Crystal record: V9S8 (P1)

The starting structure is a guess, made by putting other elements into another crystal's structure, and relaxing or resizing it with learned potentials.

Method
Structure relaxed by r2SCAN in the program VASP. Relaxed separately: PBEsol (Quantum ESPRESSO) and the machine-learned potential PET-OMat-S.

Computing times, on virtual CPUs of a shared Intel Xeon server
Method | k-points | One run
r2SCAN (VASP) | 6×5×5 | not given
r2SCAN (GPAW) | 6×5×5 | 19 min on 8 CPUs
PBEsol (Quantum ESPRESSO) | 6×5×5 | not given
v2-sregTM (VASP) | 6×5×5 | not given
PET-OMat-S | n/a | under 1 s on 1 CPU
One run is the wall time to compute the 17-atom cell from scratch, at fixed geometry with those k-points, plus any analysis of its bands, orbitals and charges, which differs between methods.

The formation energy's elemental references include the S8 molecule. The density of states is a broadened average over interpolated bands, and can be 20% or more from the value at the Fermi level itself.

Structure
The crystal is triclinic (P1). Its primitive cell in fractional coordinates:
a, b, c = 6.421, 6.46, 6.508 Å; α, β, γ = 87.66°, 75.75°, 75.48°
S 0.2008 0.9074 0.2571
S 0.3061 0.0319 0.7115
S 0.3744 0.3656 0.1177
S 0.4764 0.4869 0.5855
S 0.7055 0.9036 0.2536
S 0.8047 0.0315 0.7246
S 0.8711 0.37 0.1164
S 0.9759 0.4933 0.5861
V 0.002 0.003 0.9931
V 0.0316 0.6149 0.239
V 0.1588 0.7666 0.5926
V 0.188 0.3813 0.8406
V 0.3455 0.6911 0.917
V 0.4858 0.0028 0.9937
V 0.5274 0.6197 0.2382
V 0.6467 0.7682 0.5953
V 0.841 0.6949 0.9139

Stability
At 0 K, PET-OMat-S finds no imaginary vibration at the zone centre.

Properties
Method | Formation energy (eV/atom) | Volume per atom (Å³) | Bulk modulus (GPa) | Density of states within 0.4 eV of E_F (states/eV per atom)
r2SCAN | −1.055 | 14.90 | n/a | 0.58
PBEsol | −1.048 | 14.34 | n/a | 0.60
PET-OMat-S | −0.916 | 15.00 | 106 | n/a

It has no band gap in r2SCAN, and the states at the Fermi level are mainly V d.